Relaxed structures from a DFT study of the reaction SiH3CH3(g) → SiH2CH3* + H* (dissociative adsorption) at two bonded surface atoms (bare Ge and bare Ge) on otherwise H-covered Si(110)

They can include metastable forms and reference structures, such as a clean host or a free molecule. Learned potentials proposed many of the starting structures, and made any amorphous part.

A slab (CGe2H28Si59), relaxed in r2SCAN+rVV10 with the first 24 atoms held:
90
Lattice="11.5311 0 0 0 10.8716 0 0 0 27.5" pbc="T T F"
H 0 0.499 6
H 3.844 0.499 6
H 7.687 0.499 6
H 1.922 3.578 6
H 5.766 3.578 6
H 9.609 3.578 6
H 0 5.934 6
H 3.844 5.934 6
H 7.687 5.934 6
H 1.922 9.014 6
H 5.766 9.014 6
H 9.609 9.014 6
Si 0 1.359 7.217
Si 3.844 1.359 7.217
Si 7.687 1.359 7.217
Si 1.922 2.718 7.217
Si 5.766 2.718 7.217
Si 9.609 2.718 7.217
Si 0 6.795 7.217
Si 3.844 6.795 7.217
Si 7.687 6.795 7.217
Si 1.922 8.154 7.217
Si 5.766 8.154 7.217
Si 9.609 8.154 7.217
Si 0 0 9.129
Si 3.842 0.005 9.141
Si 1.924 4.073 9.131
Si 5.764 4.084 9.122
Si 9.612 4.079 9.13
Si 0.006 5.435 9.131
Si 3.84 5.437 9.129
Si 7.688 5.435 9.13
Si 1.922 9.516 9.129
Si 5.761 9.514 9.131
Si 9.61 9.513 9.128
Si 7.685 10.868 9.125
Si 0.005 1.356 11.049
Si 7.687 1.359 11.04
Si 5.756 2.708 11.029
Si 9.612 2.713 11.044
Si 3.835 6.804 11.042
Si 7.682 6.798 11.046
Si 9.614 8.144 11.039
Si 3.84 1.343 11.083
Si 1.927 2.715 11.05
Si 0.008 6.793 11.052
Si 1.922 8.171 11.057
Si 5.759 8.158 11.053
Si 5.748 4.117 12.924
Si 7.693 10.837 12.933
Si 0.006 0.004 12.974
Si 1.917 4.048 12.984
Si 9.609 4.075 12.959
Si 0.007 5.426 12.967
Si 3.813 5.444 12.958
Si 7.694 5.435 12.965
Si 1.946 9.537 12.98
Si 5.745 9.517 12.973
Si 9.629 9.502 12.953
Si 3.861 0.058 13.064
Ge 5.601 2.431 14.611
Si 7.709 1.333 14.841
Si 0 1.384 14.876
Si 1.958 2.67 14.883
Si 9.6 2.709 14.867
Si 0.005 6.798 14.873
Si 3.841 6.808 14.872
Si 7.694 6.806 14.871
Si 5.77 8.143 14.882
Si 9.618 8.144 14.867
Si 1.919 8.152 14.88
Ge 3.726 1.055 15.332
H 7.664 0.455 16.049
H 5.847 3.799 16.027
H 11.505 0.501 16.084
H 1.851 3.591 16.061
H 9.559 3.573 16.089
H 0 5.933 16.093
H 3.834 5.921 16.079
H 7.714 5.93 16.084
H 1.91 9.002 16.11
H 5.777 9.001 16.106
H 9.611 9.019 16.08
Si 5.514 3.773 17.526
H 4.048 3.599 17.608
H 6.146 1.43 17.965
H 5.917 5.118 18.004
H 7.539 2.509 18.152
C 6.468 2.403 18.337
H 6.306 2.429 19.416

A slab (CGe2H28Si59), relaxed in r2SCAN+rVV10 with the first 24 atoms held:
90
Lattice="11.5311 0 0 0 10.8716 0 0 0 27.5" pbc="T T F"
H 0 0.499 6
H 3.844 0.499 6
H 7.687 0.499 6
H 1.922 3.578 6
H 5.766 3.578 6
H 9.609 3.578 6
H 0 5.934 6
H 3.844 5.934 6
H 7.687 5.934 6
H 1.922 9.014 6
H 5.766 9.014 6
H 9.609 9.014 6
Si 0 1.359 7.217
Si 3.844 1.359 7.217
Si 7.687 1.359 7.217
Si 1.922 2.718 7.217
Si 5.766 2.718 7.217
Si 9.609 2.718 7.217
Si 0 6.795 7.217
Si 3.844 6.795 7.217
Si 7.687 6.795 7.217
Si 1.922 8.154 7.217
Si 5.766 8.154 7.217
Si 9.609 8.154 7.217
Si 3.842 0.003 9.138
Si 1.925 4.072 9.131
Si 5.766 4.087 9.122
Si 9.614 4.08 9.13
Si 0.009 5.437 9.132
Si 3.839 5.437 9.13
Si 7.69 5.435 9.129
Si 1.921 9.515 9.131
Si 5.761 9.513 9.131
Si 9.608 9.51 9.13
Si 7.685 10.867 9.123
Si 11.529 10.87 9.13
Si 0.004 1.356 11.049
Si 7.688 1.358 11.036
Si 5.758 2.71 11.03
Si 9.612 2.714 11.043
Si 3.832 6.8 11.046
Si 9.612 8.136 11.039
Si 5.757 8.15 11.049
Si 3.843 1.35 11.074
Si 1.925 2.716 11.053
Si 0.01 6.793 11.056
Si 7.678 6.79 11.051
Si 1.926 8.177 11.064
Si 7.707 10.824 12.917
Si 0.006 0.01 12.977
Si 3.892 0.057 13.046
Si 1.91 4.051 12.986
Si 5.734 4.104 12.953
Si 9.6 4.07 12.961
Si -0.001 5.426 12.972
Si 3.807 5.444 12.966
Si 7.686 5.427 12.973
Si 1.951 9.55 12.992
Si 5.763 9.506 12.969
Si 9.641 9.492 12.951
Ge 5.551 2.328 14.536
Si 7.682 1.31 14.832
Si 11.501 1.387 14.882
Si 1.931 2.67 14.883
Si 9.565 2.706 14.869
Si 0.007 6.802 14.874
Si 3.84 6.811 14.878
Si 7.693 6.804 14.875
Si 5.77 8.143 14.885
Si 9.616 8.142 14.871
Si 1.922 8.159 14.886
Ge 3.69 1.041 15.347
H 7.638 0.422 16.03
H 11.488 0.5 16.087
H 1.852 3.582 16.07
H 9.523 3.572 16.086
H 0.013 5.939 16.094
H 3.836 5.923 16.081
H 7.711 5.927 16.087
H 1.905 9.005 16.117
H 5.779 9.011 16.101
H 9.607 9.023 16.079
H 6.057 4.076 16.632
H 4.586 3.84 17.583
C 5.666 3.978 17.65
H 6.04 1.255 18.015
H 5.858 4.93 18.149
H 7.954 2.65 18.453
Si 6.475 2.562 18.568
H 6.106 2.611 20.005

A slab (CGe2H28Si59), relaxed in r2SCAN+rVV10 with the first 24 atoms held:
90
Lattice="11.5311 0 0 0 10.8716 0 0 0 27.5" pbc="T T F"
H 0 0.499 6
H 3.844 0.499 6
H 7.687 0.499 6
H 1.922 3.578 6
H 5.766 3.578 6
H 9.609 3.578 6
H 0 5.934 6
H 3.844 5.934 6
H 7.687 5.934 6
H 1.922 9.014 6
H 5.766 9.014 6
H 9.609 9.014 6
Si 0 1.359 7.217
Si 3.844 1.359 7.217
Si 7.687 1.359 7.217
Si 1.922 2.718 7.217
Si 5.766 2.718 7.217
Si 9.609 2.718 7.217
Si 0 6.795 7.217
Si 3.844 6.795 7.217
Si 7.687 6.795 7.217
Si 1.922 8.154 7.217
Si 5.766 8.154 7.217
Si 9.609 8.154 7.217
Si 3.841 0.002 9.137
Si 11.529 -0.001 9.13
Si 1.924 4.071 9.132
Si 5.766 4.086 9.122
Si 9.614 4.079 9.13
Si 0.009 5.436 9.132
Si 3.839 5.436 9.131
Si 7.691 5.435 9.129
Si 1.92 9.516 9.13
Si 5.761 9.513 9.129
Si 9.608 9.511 9.13
Si 7.684 10.868 9.124
Si 7.688 1.358 11.04
Si 5.758 2.711 11.032
Si 9.612 2.712 11.043
Si 3.831 6.8 11.047
Si 7.678 6.789 11.049
Si 5.757 8.149 11.044
Si 9.612 8.135 11.038
Si 0.004 1.355 11.051
Si 3.842 1.351 11.071
Si 1.924 2.717 11.055
Si 0.009 6.793 11.055
Si 1.925 8.177 11.061
Si 7.709 10.821 12.922
Si 0.006 0.003 12.976
Si 3.894 0.055 13.038
Si 1.911 4.053 12.988
Si 5.73 4.111 12.952
Si 9.598 4.068 12.961
Si 7.685 5.427 12.972
Si 11.529 5.423 12.969
Si 3.805 5.453 12.973
Si 1.952 9.545 12.992
Si 5.765 9.505 12.962
Si 9.64 9.485 12.955
Ge 5.552 2.341 14.538
Si 7.674 1.312 14.836
Si 11.498 1.381 14.878
Si 1.925 2.668 14.883
Si 9.563 2.701 14.867
Si 0.005 6.795 14.873
Si 3.843 6.819 14.893
Si 7.685 6.798 14.876
Si 9.614 8.133 14.875
Si 1.916 8.157 14.889
Si 5.774 8.15 14.88
Ge 3.691 1.045 15.332
H 7.621 0.439 16.046
H 11.488 0.496 16.086
H 1.845 3.57 16.077
H 9.529 3.562 16.087
H 0.013 5.925 16.089
H 3.854 5.922 16.09
H 7.678 5.917 16.086
H 1.873 9.018 16.108
H 5.804 9.032 16.083
H 9.612 9.016 16.082
H 1.982 0.17 17.876
H 3.847 8.637 17.905
H 5.017 10.694 18.354
Si 3.918 9.809 18.817
C 2.284 10.712 18.872
H 1.498 10.067 19.267
H 2.35 0.721 19.514
H 4.271 9.309 20.171
